Relaxed surfaces of In3GaSb4 (I-42m)

Miller indices refer to the conventional cell with roughly a = 6.5 Å, c = 13.0 Å. A slab's termination, or an adsorbate's site, needn't be the most stable one. Unless it was free, the lattice is the bulk crystal's, which may come from another functional.

A (102) slab with NH3 added as an adsorbate (Ga4H3In12NSb16), relaxed in r2SCAN with the first 16 atoms held:
36
Lattice="6.451 0 0 0 18.2373 0 0 0 21.3651" pbc="T T F"
Sb 4.872 9.126 5.636
Sb 4.828 13.824 5.705
Sb 4.735 18.101 5.701
Sb 5.032 4.541 5.811
In 3.559 11.448 6.542
In 3.538 2.27 6.576
In 3.54 6.817 6.579
Ga 3.53 15.939 6.618
In 6.259 9.106 8.121
In 6.28 18.229 8.089
Ga 6.266 4.555 8.176
In 6.279 13.688 8.158
Sb 1.535 15.967 8.333
Sb 1.374 2.37 8.359
Sb 1.376 6.737 8.385
Sb 1.501 11.386 8.452
Sb 4.725 4.541 10.418
Sb 4.609 9.214 10.481
Sb 4.607 13.603 10.514
Sb 4.773 18.215 10.504
In 3.038 2.23 10.701
In 3.05 6.836 10.731
Ga 3.063 11.409 10.672
In 3.04 15.977 10.775
In 0.342 4.513 12.322
In 0.34 9.144 12.266
In 0.323 13.682 12.302
Ga 0.071 0.011 12.495
Sb 1.831 11.416 13.04
Sb 1.58 2.125 13.149
Sb 1.655 6.831 13.221
Sb 1.504 16.091 13.163
H 4.441 0.837 13.984
H 4.462 17.443 14.007
N 5.059 0.03 14.064
H 5.478 0.049 14.989

A (102) slab with NH3 added as an adsorbate (Ga4H3In12NSb16), relaxed in r2SCAN with the first 16 atoms held:
36
Lattice="6.451 0 0 0 18.2373 0 0 0 21.3651" pbc="T T F"
Sb 4.872 9.126 5.636
Sb 4.828 13.824 5.705
Sb 4.735 18.101 5.701
Sb 5.032 4.541 5.811
In 3.559 11.448 6.542
In 3.538 2.27 6.576
In 3.54 6.817 6.579
Ga 3.53 15.939 6.618
In 6.259 9.106 8.121
In 6.28 18.229 8.089
Ga 6.266 4.555 8.176
In 6.279 13.688 8.158
Sb 1.535 15.967 8.333
Sb 1.374 2.37 8.359
Sb 1.376 6.737 8.385
Sb 1.501 11.386 8.452
Sb 4.732 4.565 10.39
Sb 4.771 -0.001 10.544
Sb 4.604 9.189 10.489
Sb 4.607 13.576 10.505
In 3.046 2.281 10.696
In 3.014 6.82 10.745
Ga 3.06 11.382 10.673
In 3.076 15.963 10.766
Ga 0.324 -0.001 12.256
In 0.326 9.142 12.294
In 0.333 13.682 12.269
In 0.119 4.492 12.514
Sb 1.827 11.414 13.041
Sb 1.589 2.143 13.141
Sb 1.612 6.803 13.223
Sb 1.531 16.075 13.162
H 4.277 3.642 14.07
H 4.268 5.274 14.098
N 4.873 4.459 14.184
H 5.236 4.444 15.131
